Relaxed structures: P4/nmm PrOBr(001) on P4/nmm BiOBr(001)

1 cell of PrOBr(001) on 1 of BiOBr(001), with [010] along [100]; the film is strained by −4.3% and −4.3% in the plane and +7.3% along its normal. The learned potential PET-MAD placed the film on the substrate, for up to three pairs of terminations. DFT then relaxed up to 6 Å on each side of the interface, with the rest of the substrate held and the rest of the film rigid, and the same atoms of each slab alone.

The interface (6 Bi, 12 Br, 12 O and 6 Pr atoms), relaxed in r2SCAN+rVV10:
36
Lattice="3.9257 0 0 0 3.9257 0 0 0 60.48" pbc="T T F"
Br 1.959 0.004 7.187
Bi 3.92 1.962 8.78
O 3.923 0.003 10.021
O 1.96 1.964 10.021
Bi 1.96 0.003 11.267
Br 0 1.963 12.807
Br 1.963 0 15.361
Bi 0 1.963 16.908
O 0 0 18.157
O 1.963 1.963 18.157
Bi 1.963 0 19.406
Br 0 1.963 20.953
Br 1.963 0 23.507
Bi 0 1.961 25.048
O 1.963 1.96 26.292
O 0 3.924 26.292
Bi 1.963 3.923 27.53
Br 0.001 1.958 29.073
Br 1.966 3.916 31.558
Pr 0.003 1.952 33.171
O 1.966 1.952 34.435
O 0.003 3.915 34.435
Pr 1.966 3.914 35.695
Br 0.003 1.952 37.301
Br 1.966 3.915 39.519
Pr 0.003 1.952 41.102
O 1.966 1.952 42.361
O 0.003 3.914 42.363
Pr 1.966 3.914 43.622
Br 0.003 1.952 45.204
Br 1.966 3.915 47.422
Pr 0.003 1.953 49.028
O 1.97 1.954 50.315
O 0.007 3.917 50.317
Pr 1.966 3.916 51.602
Br 0.003 1.955 53.273

The strained slab of P4/nmm PrOBr(001) alone (6 Br, 6 O and 6 Pr atoms), relaxed in r2SCAN+rVV10:
18
Lattice="3.9257 0 0 0 3.9257 0 0 0 35.84" pbc="T T F"
Br 1.966 3.911 7.066
Pr 0.003 1.947 8.729
O 1.966 1.947 9.99
O 0.003 3.91 9.99
Pr 1.966 3.91 11.253
Br 0.003 1.947 12.86
Br 1.965 3.91 15.078
Pr 0.002 1.947 16.661
O 1.965 1.948 17.92
O 0.002 3.909 17.922
Pr 1.965 3.91 19.181
Br 0.003 1.947 20.763
Br 1.965 3.91 22.981
Pr 0.002 1.948 24.587
O 1.97 1.949 25.873
O 0.006 3.912 25.876
Pr 1.965 3.911 27.161
Br 0.002 1.95 28.831
